Relaxed crystal structures

K2MgBr4 (Pbam), relaxed in r2SCAN+rVV10:
{"group": "Pbam", "cell": {"a": 8.015, "b": 12.807, "c": 4.217}, "sites": [["K", "4g", 0.0813, 0.3243, 0], ["Mg", "2b", 0, 0, 0.5], ["Br", "4g", 0.2141, 0.0536, 0], ["Br", "4h", 0.1218, 0.8125, 0.5]]}

Li2MgBr4 (I4/mmm), relaxed in r2SCAN+rVV10:
{"group": "I4/mmm", "cell": {"a": 5.421, "c": 10.885}, "sites": [["Li", "4d", 0, 0.5, 0.25], ["Mg", "2a", 0, 0, 0], ["Br", "4c", 0, 0.5, 0], ["Br", "4e", 0, 0, 0.2389]]}

Li2MgBr4 (Fmmm), relaxed in r2SCAN+rVV10:
{"group": "Fmmm", "cell": {"a": 7.676, "b": 15.321, "c": 10.913}, "sites": [["Li", "8d", 0.25, 0, 0.25], ["Li", "8f", 0.25, 0.25, 0.25], ["Mg", "8h", 0, 0.1254, 0], ["Br", "8e", 0.25, 0.25, 0], ["Br", "8g", 0.2426, 0, 0], ["Br", "16m", 0, 0.1255, 0.241]]}

Na2CaBr4 (I4/mmm), relaxed in r2SCAN+rVV10:
{"group": "I4/mmm", "cell": {"a": 5.819, "c": 11.927}, "sites": [["Na", "4d", 0, 0.5, 0.25], ["Ca", "2a", 0, 0, 0], ["Br", "4c", 0, 0.5, 0], ["Br", "4e", 0, 0, 0.2399]]}

Li2CaBr4 (I4/mmm), relaxed in r2SCAN+rVV10:
{"group": "I4/mmm", "cell": {"a": 5.644, "c": 11.192}, "sites": [["Li", "4d", 0, 0.5, 0.25], ["Ca", "2a", 0, 0, 0], ["Br", "4c", 0, 0.5, 0], ["Br", "4e", 0, 0, 0.2535]]}

Li2MgBr4 (Fmmm), relaxed in r2SCAN+rVV10:
{"group": "Fmmm", "cell": {"a": 7.672, "b": 30.653, "c": 10.899}, "sites": [["Li", "8d", 0.25, 0, 0.25], ["Li", "16k", 0.25, 0.125, 0.25], ["Li", "8f", 0.25, 0.25, 0.25], ["Mg", "8h", 0, 0.0627, 0], ["Mg", "8h", 0, 0.3125, 0], ["Br", "8e", 0.25, 0.25, 0], ["Br", "16o", 0.2497, 0.125, 0], ["Br", "8g", 0.2425, 0, 0], ["Br", "16m", 0, 0.0628, 0.2414], ["Br", "16m", 0, 0.3125, 0.2386]]}
